Relaxed surfaces of Sr3Te12Ba6Na4Rb2 (P-3m1)

Miller indices refer to the conventional cell with roughly a = 5.0 Å, c = 49.1 Å. A slab's termination, or an adsorbate's site, needn't be the most stable one. Unless it was free, the lattice is the bulk crystal's, which may come from another functional.

A (0001) slab (6 Ba, 4 Na, 2 Rb, 3 Sr and 12 Te atoms), relaxed in r2SCAN+rVV10:
27
Lattice="4.9731 0 0 -2.4865 4.3068 0 0 0 62.6937" pbc="T T F"
Rb 0 2.871 7.693
Te 2.487 1.436 9.503
Sr 0 0 11.316
Te 0 2.871 13.144
Ba 2.487 1.436 15.164
Te 0 0 17.184
Ba 0 2.871 19.206
Te 2.487 1.436 21.221
Na 0 0 22.335
Na 2.487 1.436 24.374
Te 0 0 25.488
Ba 0 2.871 27.503
Te 2.487 1.436 29.525
Sr 0 0 31.347
Te 0 2.871 33.169
Ba 2.487 1.436 35.191
Te 0 0 37.206
Na 0 2.871 38.32
Na 0 0 40.359
Te 0 2.871 41.472
Ba 2.487 1.436 43.488
Te 0 0 45.509
Ba 0 2.871 47.53
Te 2.487 1.436 49.55
Sr 0 0 51.378
Te 0 2.871 53.191
Rb 2.487 1.436 55.001

A (0001) slab (12 Ba, 8 Na, 4 Rb, 6 Sr and 24 Te atoms), relaxed in r2SCAN+rVV10 with the first 28 atoms held:
54
Lattice="4.9731 0 0 -2.4865 4.3068 0 0 0 111.8321" pbc="T T F"
Sr 0 0 31.347
Te 0 2.871 33.143
Ba 2.487 1.436 35.128
Te 0 0 37.107
Na 0 2.871 38.252
Na 0 0 40.306
Te 0 2.871 41.452
Ba 2.487 1.436 43.43
Te 0 0 45.418
Ba 0 2.871 47.403
Te 2.487 1.436 49.387
Sr 0 0 51.186
Te 0 2.871 52.976
Rb 2.487 1.436 54.744
Rb 0 2.871 57.088
Te 2.487 1.436 58.856
Sr 0 0 60.646
Te 0 2.871 62.445
Ba 2.487 1.436 64.429
Te 0 0 66.414
Ba 0 2.871 68.402
Te 2.487 1.436 70.38
Na 0 0 71.526
Na 2.487 1.436 73.58
Te 0 0 74.726
Ba 0 2.871 76.704
Te 2.487 1.436 78.689
Sr 0 0 80.485
Rb 0 2.871 7.693
Te 2.487 1.436 9.503
Sr 0 0 11.316
Te 0 2.871 13.144
Ba 2.487 1.436 15.164
Te 0 0 17.184
Ba 0 2.871 19.206
Te 2.487 1.436 21.221
Na 0 0 22.335
Na 2.487 1.436 24.374
Te 0 0 25.488
Ba 0 2.871 27.503
Te 2.487 1.436 29.525
Te 0 2.871 82.307
Ba 2.487 1.436 84.329
Te 0 0 86.345
Na 0 2.871 87.458
Na 0 0 89.497
Te 0 2.871 90.611
Ba 2.487 1.436 92.626
Te 0 0 94.648
Ba 0 2.871 96.668
Te 2.487 1.436 98.688
Sr 0 0 100.516
Te 0 2.871 102.329
Rb 2.487 1.436 104.139
